Relaxed structures from a DFT study of interstitial O in amorphous In-Ga-Zn oxide (In:Ga:Zn = 1:3:2)

They can include metastable forms and reference structures, such as a clean host or a free molecule. Learned potentials proposed many of the starting structures, and made any amorphous part.

A periodic cell (Ga36In12O97Zn24), relaxed in r2SCAN:
169
Lattice="12.8426 0 0 0 12.8426 0 0 0 12.8426" pbc="T T T"
In 2.202 3.089 0.133
O 7.111 1.379 0.325
Ga 5.961 2.846 0.315
O 3.934 8.621 0.344
Ga 10.048 12.054 0.324
Zn 10.15 7.728 0.365
O 6.323 9.833 0.414
In 8.893 2.632 0.529
Zn 0.067 5.783 0.488
In 3.444 6.48 0.475
Zn 12.056 2.78 0.735
O 7.3 4.071 0.67
O 0.738 12.053 0.823
O 10.485 3.87 0.918
O 1.526 6.896 1.139
O 2.242 1.28 1.247
O 4.4 3.001 1.227
O 0.684 4.081 1.327
In 7.321 6.084 1.323
O 9.718 9.391 1.275
In 4.438 10.518 1.309
Ga 7.13 12.621 1.277
O 11.365 6.59 1.383
Zn 0.597 8.444 1.46
Zn 7.782 9.507 1.703
O 5.358 12.511 1.896
Zn 4.096 1.182 1.983
O 10.736 11.948 1.999
Ga 10.528 5.173 2.246
O 4.16 5.78 2.287
O 7.013 7.816 2.345
O 8.977 1.57 2.474
O 12.652 9.846 2.493
Ga 10.827 10.11 2.51
O 2.696 10.454 2.548
Ga 1.07 11.261 2.462
O 7.772 11.483 2.618
O 11.929 1.886 2.658
Zn 1.049 1.575 2.761
O 8.807 5.492 2.763
Ga 10.579 0.705 2.949
Zn 5.057 4.092 2.878
Zn 0.666 4.847 3.128
O 6.303 2.581 3.297
O 5.198 9.774 3.288
Zn 6.049 11.462 3.698
O 1.148 12.646 3.684
O 3.496 1.724 3.824
O 11.549 4.734 3.776
Ga 3.288 6.181 3.831
Ga 8.051 2.286 3.91
O 1.472 6.408 3.919
Zn 5.943 7.902 3.899
O 1.124 3.128 4.042
O 6.313 5.405 4.224
O 10.063 9.981 4.159
Zn 8.896 11.575 4.322
Zn 12.022 2.912 4.475
Ga 8.146 5.269 4.504
In 3.464 9.788 4.474
O 10.238 0.104 4.611
O 3.768 4.498 4.561
Ga 2.68 0.147 4.677
O 4.017 7.628 4.739
O 4.503 12.325 4.696
In 5.438 1.375 4.832
O 8.857 3.595 4.902
O 11.824 7.611 4.949
O 1.469 9.411 5.045
Ga 2.644 3.069 5.148
Ga 0.808 7.697 5.082
O 7.25 11.418 5.323
O 7.501 1.292 5.378
Zn 11.05 5.864 5.363
O 7.024 8.325 5.531
Ga 10.866 9.074 5.512
O 9.174 6.357 5.593
Ga 5.411 4.682 5.737
O 2.525 11.533 5.923
O 2.338 1.393 6.049
O 4.932 2.891 6.196
Ga 6.597 9.946 6.22
O 11.937 2.091 6.28
O 4.764 10.062 6.266
Zn 11.042 0.23 6.356
Ga 0.879 10.781 6.365
O 12.067 9.978 6.524
Ga 8.357 7.633 6.616
O 1.994 4.067 6.708
O 1.535 7.166 6.695
Zn 3.53 7.322 6.676
O 7.03 4.721 6.764
Ga 4.223 11.768 6.782
Zn 8.256 3.214 6.855
O 12.078 5.198 6.874
O 9.679 8.887 6.928
O 5.434 0.31 7.032
O 4.565 5.716 7.037
O 0.034 12.485 6.988
In 7.598 12.823 7.078
Ga 0.89 1.394 7.166
O 9.578 12.359 7.384
Ga 11.738 3.511 7.526
O 1.076 3.28 7.562
Ga 5.338 2.009 7.81
Ga 0.593 6.056 7.799
O 7.366 10.539 7.812
O 9.855 3.516 7.878
Zn 9.601 10.561 7.997
O 7.18 1.983 8.169
Zn 3.377 4.587 8.241
O 7.475 7.525 8.249
Zn 12.381 9.03 8.224
O 1.17 10.252 8.246
O 3.734 8.325 8.32
In 6.362 5.749 8.42
O 3.708 11.55 8.539
Ga 2.897 9.914 8.77
O 4.133 2.89 8.867
O 12.421 7.265 8.866
O 0.99 1.118 9.017
O 1.8 5.424 9.036
O 11.364 10.407 9.241
In 0.029 12.039 9.197
O 11.893 3.424 9.433
In 6.987 9.235 9.399
Ga 10.027 3.875 9.677
O 4.624 5.742 9.677
Ga 4.122 7.52 9.934
O 11.475 0.666 10.036
O 5.369 0.732 10.116
O 7.325 5.035 10.105
Zn 7.156 1.805 10.173
O 10.148 5.612 10.211
O 8.386 0.213 10.271
Ga 12.794 2.018 10.275
O 8.799 10.076 10.283
Ga 11.615 6.689 10.419
Ga 4.25 2.119 10.535
O 3.39 9.843 10.519
O 6.256 10.852 10.541
O 5.768 8.092 10.632
In 4.409 11.743 10.584
Ga 9.918 1.044 10.826
Ga 1.782 5.733 10.814
Ga 10.544 9.779 10.776
O 9.128 2.747 10.853
Zn 8.494 6.107 11.071
O 2.754 7.276 11.148
Ga 7.823 11.52 11.062
O 1.042 11.988 11.083
Zn 5.696 5.105 11.223
O 10.875 8.104 11.349
O 5.622 3.116 11.354
O 0.055 5.833 11.406
O 2.851 1.604 11.539
O 0.296 2.344 12.036
O 2.834 4.797 12.031
Zn 2.418 9.089 11.952
O 11.096 11.052 12.026
Ga 0.101 10.996 12.312
Ga 2.105 0.09 12.522
Ga 5.687 8.31 12.487
O 0.639 9.293 12.52
O 3.61 11.818 12.561
O 10.201 1.003 12.692
O 5.583 6.402 12.747
O 8.433 7.023 12.661
O 8.264 11.736 12.839

A periodic cell (Ga36In12O97Zn24), relaxed in HSE06:
169
Lattice="12.8426 0 0 0 12.8426 0 0 0 12.8426" pbc="T T T"
In 2.194 3.093 0.107
Ga 5.965 2.851 0.318
O 3.916 8.626 0.344
Ga 10.026 12.058 0.324
O 7.11 1.383 0.368
Zn 10.149 7.731 0.371
O 6.304 9.817 0.432
Zn 0.07 5.794 0.491
In 3.432 6.489 0.491
In 8.884 2.624 0.564
Zn 12.062 2.791 0.737
O 7.305 4.072 0.669
O 0.761 12.055 0.82
O 10.476 3.857 0.921
O 1.521 6.915 1.141
O 2.237 1.294 1.217
O 4.4 2.998 1.219
O 0.688 4.086 1.322
In 7.334 6.082 1.317
O 9.72 9.391 1.287
In 4.429 10.513 1.315
Ga 7.097 12.599 1.266
O 11.349 6.567 1.384
Zn 0.612 8.478 1.441
Zn 7.776 9.492 1.71
O 5.334 12.497 1.885
Zn 4.083 1.184 1.961
O 10.716 11.956 1.994
Ga 10.519 5.158 2.246
O 4.134 5.783 2.296
O 7.029 7.794 2.359
O 9.004 1.613 2.495
O 12.654 9.867 2.486
Ga 10.83 10.122 2.509
Ga 1.082 11.265 2.457
O 2.697 10.443 2.55
O 7.755 11.49 2.614
O 11.941 1.872 2.658
Zn 1.064 1.573 2.753
O 8.797 5.46 2.771
Ga 10.581 0.71 2.949
Zn 5.018 4.091 2.875
Zn 0.652 4.848 3.13
O 6.289 2.616 3.287
O 5.189 9.762 3.289
Zn 6.048 11.441 3.716
O 1.171 12.646 3.671
O 3.482 1.72 3.81
O 11.533 4.722 3.782
Ga 3.278 6.176 3.846
Ga 8.024 2.288 3.905
O 1.466 6.407 3.928
Zn 5.951 7.872 3.913
O 1.124 3.132 4.035
O 10.081 9.986 4.157
O 6.306 5.433 4.256
Zn 8.892 11.575 4.309
Zn 12.034 2.898 4.469
Ga 8.134 5.269 4.508
In 3.467 9.77 4.471
O 10.25 0.093 4.601
O 3.761 4.494 4.569
Ga 2.684 0.142 4.68
O 4.005 7.621 4.745
O 4.506 12.339 4.702
In 5.415 1.391 4.788
O 8.778 3.58 4.946
O 11.829 7.615 4.959
Ga 2.631 3.07 5.141
Ga 0.811 7.699 5.091
O 1.485 9.406 5.056
O 7.456 1.16 5.242
O 7.261 11.35 5.326
Zn 11.056 5.87 5.371
Ga 10.872 9.08 5.512
O 9.169 6.34 5.606
O 7.011 8.292 5.562
Ga 5.41 4.693 5.751
O 2.528 11.538 5.928
O 2.334 1.394 6.035
O 4.967 2.888 6.171
Ga 6.588 9.912 6.241
O 11.946 2.09 6.286
O 4.759 10.066 6.253
Zn 11.038 0.225 6.352
Ga 0.889 10.78 6.372
O 12.085 9.965 6.52
Ga 8.363 7.622 6.629
O 1.998 4.035 6.721
O 1.532 7.164 6.7
Zn 3.523 7.318 6.687
O 7.006 4.747 6.81
Ga 4.233 11.771 6.774
Zn 8.277 3.301 6.917
O 12.098 5.203 6.878
O 9.678 8.886 6.917
O 5.448 0.302 7.04
O 4.549 5.708 7.049
O 0.031 12.479 6.988
In 7.591 12.818 6.998
Ga 0.893 1.381 7.158
O 9.549 12.354 7.357
O 1.085 3.269 7.536
Ga 11.773 3.517 7.522
Ga 5.362 2.014 7.775
Ga 0.591 6.073 7.814
O 7.355 10.505 7.824
O 9.898 3.548 7.887
Zn 9.565 10.561 7.996
O 7.206 1.974 8.114
Zn 12.386 9.048 8.233
Zn 3.375 4.576 8.256
O 7.482 7.525 8.264
O 3.729 8.338 8.322
O 1.178 10.268 8.252
In 6.341 5.777 8.443
O 3.733 11.552 8.537
Ga 2.905 9.931 8.765
O 4.175 2.877 8.86
O 12.417 7.277 8.872
O 0.991 1.106 9.004
O 1.786 5.409 9.044
O 11.367 10.422 9.246
In 0.03 12.043 9.195
O 11.928 3.413 9.424
In 6.997 9.225 9.416
Ga 10.084 3.871 9.683
O 4.607 5.764 9.679
Ga 4.111 7.54 9.935
O 11.489 0.666 10.049
Zn 7.192 1.76 10.112
O 7.293 5.066 10.119
O 5.402 0.726 10.153
O 10.172 5.604 10.224
O 8.421 0.196 10.277
Ga 12.815 2.007 10.27
O 8.806 10.072 10.282
Ga 11.618 6.707 10.427
Ga 4.278 2.114 10.533
O 3.392 9.856 10.51
O 6.269 10.844 10.546
O 5.754 8.107 10.636
In 4.434 11.735 10.579
Ga 9.934 1.052 10.832
O 9.144 2.743 10.812
Ga 1.781 5.747 10.816
Ga 10.55 9.792 10.777
Zn 8.513 6.082 11.072
O 2.744 7.289 11.139
Ga 7.832 11.515 11.054
O 1.028 12.006 11.082
Zn 5.671 5.116 11.231
O 10.873 8.118 11.347
O 5.595 3.135 11.376
O 0.059 5.859 11.408
O 2.857 1.612 11.517
Zn 2.414 9.1 11.937
O 0.3 2.361 12.024
O 11.088 11.062 12.033
O 2.815 4.821 12.051
Ga 0.092 11.022 12.315
Ga 2.119 0.093 12.502
Ga 5.662 8.311 12.489
O 0.637 9.324 12.509
O 3.617 11.818 12.542
O 10.176 1.004 12.695
O 8.447 6.996 12.667
O 5.569 6.416 12.765
O 8.248 11.735 12.833

A periodic cell (Ga36In12O97Zn24, charge -1, net moment 1 μB), relaxed in r2SCAN:
169
Lattice="12.8426 0 0 0 12.8426 0 0 0 12.8426" pbc="T T T"
O 8.386 11.719 0.01
O 8.936 6.4 0.063
In 2.242 3.078 0.209
O 4.033 8.573 0.29
Ga 10.153 12.13 0.34
O 7.151 1.304 0.359
Ga 5.982 2.746 0.367
In 3.576 6.461 0.442
Zn 10.301 7.675 0.47
O 6.335 9.885 0.474
In 8.914 2.651 0.578
Zn 0.171 5.769 0.555
Zn 12.089 2.783 0.767
O 7.258 3.997 0.807
O 0.803 12.002 0.82
O 10.525 3.845 1.033
O 1.645 6.93 1.067
O 2.251 1.249 1.291
O 4.421 2.924 1.265
O 9.752 9.312 1.334
In 4.454 10.442 1.33
Ga 7.155 12.513 1.271
O 0.734 4.063 1.394
In 7.39 6.035 1.373
Zn 0.618 8.404 1.474
O 11.536 6.587 1.552
Zn 7.809 9.488 1.72
O 5.396 12.451 1.946
Zn 4.109 1.099 2.025
O 10.765 11.951 2.045
Ga 10.561 5.182 2.312
O 4.207 5.708 2.277
O 7.057 7.784 2.345
O 9.008 1.55 2.527
O 12.67 9.808 2.506
Ga 10.848 10.101 2.537
Ga 1.101 11.203 2.456
O 2.708 10.355 2.564
O 11.963 1.879 2.743
O 7.818 11.433 2.655
Zn 1.063 1.528 2.814
Zn 5.102 4.03 2.902
O 8.844 5.464 2.879
Ga 10.615 0.705 3.018
Zn 0.666 4.779 3.202
O 5.203 9.704 3.329
O 6.327 2.518 3.377
Zn 6.074 11.391 3.715
O 1.169 12.572 3.689
Ga 3.298 6.119 3.802
O 3.518 1.647 3.851
O 11.569 4.702 3.861
O 1.483 6.392 3.857
Zn 5.979 7.871 3.906
Ga 8.082 2.24 3.968
O 1.146 3.066 4.101
O 10.126 10.001 4.211
O 6.316 5.343 4.273
Zn 8.938 11.568 4.385
In 3.459 9.688 4.51
Zn 12.068 2.918 4.616
O 3.752 4.44 4.58
Ga 8.148 5.213 4.596
Ga 2.696 0.063 4.692
O 10.268 0.136 4.696
O 4.538 12.256 4.724
O 4.036 7.529 4.761
In 5.448 1.308 4.888
O 8.891 3.543 4.974
O 11.802 7.573 5.003
Ga 0.792 7.601 5.103
O 1.486 9.292 5.132
Ga 2.655 2.994 5.235
Zn 11.036 5.829 5.423
O 7.273 11.396 5.356
O 7.528 1.317 5.507
O 7.092 8.318 5.508
Ga 10.889 9.066 5.576
O 9.161 6.291 5.711
Ga 5.364 4.614 5.761
O 2.562 11.416 5.901
O 2.367 1.25 6.072
O 4.888 2.82 6.245
Ga 6.623 9.904 6.256
O 4.792 9.972 6.274
Zn 11.138 0.18 6.431
Ga 0.886 10.79 6.412
O 12.011 2.211 6.504
O 1.489 6.876 6.648
O 12.095 9.948 6.587
Zn 3.448 7.186 6.667
Ga 8.373 7.635 6.66
Zn 8.15 3.04 6.841
O 6.993 4.622 6.777
Ga 4.255 11.684 6.774
O 1.812 3.554 6.867
O 5.443 0.251 7.045
O 11.971 5.1 6.96
O 9.687 8.89 6.985
O 0.086 12.508 7.031
O 4.477 5.578 7.108
Ga 1.016 1.787 7.205
In 7.608 12.735 7.151
O 9.61 12.323 7.408
Ga 11.406 3.534 7.754
Ga 5.314 1.92 7.867
Ga 0.527 5.908 7.871
O 7.338 10.503 7.859
O 9.597 3.458 8.113
Zn 3.172 4.313 8.058
Zn 9.665 10.558 8.125
O 7.4 7.504 8.233
O 7.141 1.905 8.261
O 3.524 8.205 8.306
Zn 12.485 9.032 8.314
O 1.221 10.282 8.253
In 6.353 5.699 8.39
O 3.846 11.436 8.549
Ga 2.916 9.874 8.787
O 4.163 2.872 8.92
O 12.481 7.235 8.915
O 1.092 1.338 8.992
O 1.822 5.31 9.061
In 0.118 12.185 9.172
O 11.545 10.439 9.33
O 12.147 3.644 9.399
In 7.054 9.206 9.51
Ga 9.206 4.168 9.775
O 4.84 5.729 9.802
Ga 4.021 7.349 9.851
O 11.533 0.845 9.989
O 7.533 5.015 10.046
O 5.335 0.706 10.143
O 10.062 5.758 10.098
O 8.987 10.239 10.132
O 8.497 0.284 10.308
Zn 7.114 1.689 10.269
Ga 0.005 2.207 10.266
Ga 11.612 6.645 10.44
O 5.256 8.55 10.506
Ga 4.268 2.128 10.588
O 3.156 9.995 10.586
O 6.387 10.93 10.592
In 4.477 11.677 10.63
Ga 9.997 1.203 10.837
Ga 1.743 5.639 10.847
Ga 10.646 9.798 10.812
O 9.045 2.808 11.035
Zn 8.566 6.569 11.052
O 2.695 7.207 11.1
Ga 7.98 11.557 11.056
O 1.062 12.086 11.082
Zn 5.92 5.05 11.292
O 7.467 8.081 11.28
O 5.71 3.075 11.389
O 10.859 8.091 11.375
O 0.029 5.801 11.468
O 2.892 1.618 11.605
Zn 2.442 8.958 12.002
O 0.339 2.416 12.056
O 2.862 4.766 12.057
O 11.168 11.063 12.08
Ga 5.849 8.368 12.335
Ga 0.184 10.985 12.27
Ga 2.159 0.084 12.548
O 0.647 9.268 12.515
O 3.677 11.834 12.611
O 10.296 1.069 12.71
O 5.713 6.416 12.699

A periodic cell (Ga36In12O97Zn24, charge -1, net moment 1 μB), relaxed in HSE06:
169
Lattice="12.8426 0 0 0 12.8426 0 0 0 12.8426" pbc="T T T"
O 8.363 11.71 0.001
O 8.924 6.413 0.076
In 2.222 3.082 0.188
O 4.02 8.573 0.293
Ga 10.127 12.119 0.336
O 7.151 1.306 0.383
Ga 5.987 2.75 0.371
In 3.566 6.463 0.459
Zn 10.297 7.671 0.476
O 6.32 9.869 0.482
In 8.907 2.636 0.593
Zn 0.174 5.787 0.557
Zn 12.091 2.799 0.775
O 7.265 3.993 0.812
O 0.812 12.013 0.813
O 10.508 3.824 1.044
O 1.648 6.945 1.073
O 2.246 1.269 1.275
O 4.43 2.926 1.266
O 9.755 9.314 1.344
In 4.44 10.449 1.325
Ga 7.136 12.505 1.264
O 0.735 4.071 1.39
In 7.409 6.029 1.373
Zn 0.659 8.45 1.456
O 11.526 6.566 1.551
Zn 7.807 9.48 1.729
O 5.38 12.445 1.932
Zn 4.099 1.113 2.026
O 10.746 11.956 2.037
Ga 10.551 5.174 2.305
O 4.196 5.716 2.285
O 7.043 7.771 2.337
Ga 1.109 11.22 2.448
O 9.013 1.562 2.542
O 12.676 9.833 2.496
Ga 10.857 10.11 2.532
O 2.7 10.347 2.553
O 7.805 11.436 2.644
Zn 1.075 1.542 2.816
O 11.967 1.87 2.752
Zn 5.083 4.025 2.909
O 8.841 5.462 2.885
Ga 10.613 0.707 3.015
Zn 0.651 4.791 3.203
O 5.184 9.713 3.319
O 6.318 2.507 3.38
Zn 6.058 11.397 3.706
O 1.19 12.582 3.674
Ga 3.3 6.12 3.813
O 3.509 1.656 3.858
O 11.556 4.699 3.861
O 1.489 6.389 3.876
Zn 5.971 7.883 3.9
Ga 8.068 2.236 3.971
O 1.147 3.083 4.102
O 10.147 10.003 4.207
O 6.318 5.327 4.292
Zn 8.94 11.56 4.367
In 3.452 9.69 4.501
Zn 12.075 2.918 4.612
O 3.754 4.443 4.585
Ga 8.148 5.21 4.594
Ga 2.69 0.075 4.704
O 10.272 0.131 4.687
O 4.533 12.28 4.723
O 4.031 7.536 4.76
In 5.438 1.318 4.886
O 8.865 3.538 4.979
O 11.813 7.573 5.007
Ga 0.801 7.605 5.113
O 1.499 9.291 5.135
Ga 2.651 3.005 5.231
O 7.272 11.393 5.337
Zn 11.037 5.836 5.425
O 7.51 1.309 5.5
O 7.088 8.325 5.506
Ga 10.899 9.064 5.572
O 9.151 6.288 5.713
Ga 5.367 4.616 5.772
O 2.558 11.425 5.897
O 2.339 1.267 6.066
O 4.893 2.821 6.24
Ga 6.614 9.912 6.234
O 4.788 9.987 6.246
Zn 11.136 0.174 6.426
Ga 0.892 10.785 6.43
O 12.028 2.222 6.512
Ga 8.374 7.644 6.648
O 12.116 9.913 6.587
O 1.492 6.894 6.665
Zn 3.455 7.193 6.678
Zn 8.147 3.046 6.849
O 6.978 4.615 6.81
Ga 4.25 11.687 6.769
O 1.84 3.57 6.873
O 5.442 0.249 7.045
O 11.981 5.104 6.963
O 9.68 8.902 6.965
O 0.064 12.471 7.046
O 4.484 5.585 7.107
In 7.6 12.728 7.12
Ga 1.026 1.838 7.217
O 9.592 12.325 7.397
Ga 5.322 1.923 7.847
Ga 11.407 3.543 7.754
O 7.32 10.514 7.834
Ga 0.531 5.915 7.877
O 9.602 3.465 8.11
Zn 3.197 4.319 8.087
Zn 9.693 10.567 8.12
O 7.405 7.51 8.225
O 7.138 1.885 8.255
O 3.581 8.219 8.317
Zn 12.502 9.033 8.327
O 1.237 10.271 8.258
In 6.359 5.714 8.396
O 3.853 11.439 8.539
Ga 2.931 9.877 8.797
O 4.165 2.831 8.921
O 12.477 7.23 8.919
O 1.072 1.344 8.984
O 1.818 5.308 9.068
In 0.116 12.196 9.17
O 11.542 10.442 9.33
O 12.146 3.635 9.394
In 7.06 9.225 9.464
Ga 9.208 4.159 9.773
O 4.824 5.694 9.773
Ga 4.051 7.342 9.853
O 11.526 0.843 10.001
O 7.534 5.024 10.049
O 10.074 5.738 10.102
O 8.982 10.221 10.128
O 5.346 0.678 10.205
O 8.501 0.258 10.316
Zn 7.118 1.657 10.256
Ga 12.835 2.204 10.266
Ga 11.608 6.646 10.442
O 5.406 8.4 10.515
Ga 4.279 2.105 10.594
O 3.202 9.988 10.572
O 6.381 10.896 10.582
In 4.476 11.656 10.63
Ga 9.987 1.193 10.84
Ga 1.749 5.657 10.848
Ga 10.648 9.798 10.808
O 9.033 2.793 11.016
Ga 7.967 11.537 11.05
Zn 8.559 6.504 11.073
O 2.723 7.207 11.091
O 1.04 12.107 11.078
Zn 5.887 5.042 11.282
O 7.486 8.1 11.278
O 5.694 3.074 11.401
O 10.858 8.095 11.369
O 0.04 5.827 11.466
O 2.883 1.627 11.598
O 0.328 2.433 12.05
Zn 2.446 8.971 11.964
O 2.844 4.783 12.078
O 11.158 11.06 12.082
Ga 0.176 11.007 12.267
Ga 5.815 8.356 12.379
Ga 2.163 0.09 12.539
O 0.66 9.299 12.504
O 3.669 11.832 12.606
O 10.264 1.054 12.708
O 5.71 6.415 12.705

A periodic cell (Ga36In12O97Zn24, charge -2), relaxed in r2SCAN:
169
Lattice="12.8426 0 0 0 12.8426 0 0 0 12.8426" pbc="T T T"
O 8.397 11.716 -0.001
O 9.045 6.241 0.101
In 2.253 3.091 0.21
O 4.068 8.589 0.252
Ga 10.157 12.139 0.336
O 7.151 1.288 0.359
Ga 5.981 2.728 0.358
In 3.614 6.495 0.422
Zn 10.277 7.655 0.456
O 6.33 9.931 0.475
In 8.912 2.665 0.582
Zn 0.196 5.775 0.557
Zn 12.102 2.777 0.768
O 7.239 3.978 0.836
O 0.808 11.991 0.838
O 10.543 3.816 1.063
O 1.676 6.931 1.074
O 2.238 1.259 1.288
O 4.42 2.913 1.258
In 7.431 6.04 1.334
O 9.754 9.292 1.335
In 4.452 10.433 1.321
Ga 7.14 12.479 1.25
O 0.743 4.063 1.395
Zn 0.601 8.386 1.458
O 11.571 6.605 1.562
Zn 7.809 9.48 1.683
Zn 4.099 1.084 2.009
O 10.759 11.948 2.045
O 5.396 12.45 1.964
Ga 10.557 5.204 2.28
O 4.219 5.71 2.263
O 7.079 7.776 2.333
O 9.014 1.561 2.534
O 12.666 9.793 2.515
Ga 10.845 10.093 2.529
Ga 1.101 11.182 2.463
O 2.713 10.344 2.568
O 7.82 11.43 2.652
Zn 1.067 1.518 2.823
O 11.969 1.866 2.759
Zn 5.127 4.042 2.882
O 8.847 5.45 2.89
Ga 10.611 0.701 3.02
Zn 0.655 4.776 3.202
O 5.208 9.684 3.322
O 6.327 2.53 3.384
Zn 6.079 11.37 3.715
O 1.17 12.557 3.693
O 3.512 1.631 3.842
Ga 3.299 6.112 3.785
O 11.562 4.702 3.851
O 1.483 6.385 3.852
Zn 5.996 7.858 3.893
Ga 8.08 2.234 3.974
O 1.145 3.064 4.105
O 10.125 9.997 4.206
O 6.317 5.348 4.284
Zn 8.931 11.561 4.377
In 3.464 9.67 4.503
Zn 12.061 2.919 4.614
O 3.752 4.434 4.566
Ga 8.15 5.204 4.597
Ga 2.698 0.051 4.693
O 10.263 0.128 4.697
O 4.541 12.241 4.721
O 4.032 7.516 4.755
In 5.442 1.299 4.871
O 8.876 3.53 5.002
O 11.799 7.57 5
Ga 0.79 7.595 5.095
O 1.486 9.284 5.127
Ga 2.658 2.991 5.236
Zn 11.039 5.822 5.412
O 7.275 11.363 5.362
O 7.516 1.283 5.486
O 7.098 8.294 5.508
Ga 10.889 9.065 5.573
O 9.165 6.271 5.721
Ga 5.356 4.612 5.759
O 2.565 11.407 5.897
O 2.358 1.246 6.066
O 4.876 2.811 6.231
O 4.798 9.945 6.257
Ga 6.629 9.873 6.274
Zn 11.13 0.175 6.433
Ga 0.885 10.794 6.406
O 11.999 2.221 6.507
O 1.478 6.859 6.637
O 12.093 9.952 6.579
Zn 3.435 7.194 6.667
Ga 8.38 7.618 6.667
O 6.972 4.611 6.794
Ga 4.263 11.655 6.766
Zn 8.147 3.049 6.868
O 1.818 3.55 6.868
O 5.436 0.241 7.034
O 11.96 5.103 6.964
O 9.688 8.883 6.98
O 0.079 12.517 7.025
O 4.466 5.583 7.096
In 7.594 12.718 7.139
Ga 1.007 1.789 7.201
O 9.598 12.32 7.402
Ga 11.392 3.54 7.766
Ga 5.301 1.91 7.853
Ga 0.518 5.91 7.876
O 7.341 10.47 7.877
O 9.587 3.476 8.146
Zn 3.174 4.324 8.068
Zn 9.619 10.551 8.119
O 7.408 7.489 8.233
O 1.218 10.302 8.233
O 7.129 1.896 8.251
O 3.459 8.197 8.316
Zn 12.491 9.045 8.32
In 6.341 5.704 8.4
O 3.883 11.397 8.534
Ga 2.897 9.875 8.821
O 4.153 2.86 8.909
O 12.482 7.243 8.914
O 1.087 1.337 8.988
O 1.81 5.305 9.063
In 0.115 12.186 9.176
O 12.162 3.653 9.397
O 11.576 10.444 9.35
In 7.069 9.162 9.567
Ga 9.195 4.211 9.809
O 4.8 5.693 9.786
Ga 4.031 7.353 9.848
O 11.513 0.868 9.97
O 5.312 0.688 10.134
O 7.523 5.045 10.063
O 10.054 5.798 10.1
O 9.019 10.296 10.096
O 8.484 0.312 10.321
Zn 7.082 1.677 10.263
Ga 0.003 2.207 10.265
Ga 11.615 6.659 10.447
O 5.264 8.516 10.463
Ga 4.259 2.116 10.579
O 2.978 10.142 10.601
O 6.387 10.937 10.594
In 4.463 11.644 10.637
Ga 9.989 1.23 10.84
Ga 1.752 5.651 10.849
Ga 10.644 9.808 10.816
Ga 7.981 11.563 11.045
O 9.059 2.84 11.061
Zn 8.576 6.637 11.118
O 2.696 7.218 11.096
O 0.993 12.172 11.118
Zn 5.91 5.049 11.282
O 5.713 3.06 11.377
O 10.892 8.11 11.387
O 7.65 8.252 11.397
O 0.035 5.807 11.47
O 2.885 1.633 11.606
Zn 2.467 8.977 11.988
O 0.341 2.435 12.051
O 2.874 4.779 12.059
O 11.171 11.059 12.096
Ga 5.928 8.406 12.248
Ga 0.191 10.985 12.273
Ga 2.148 0.091 12.548
O 0.66 9.272 12.526
O 3.687 11.873 12.638
O 10.299 1.077 12.711
O 5.754 6.431 12.67
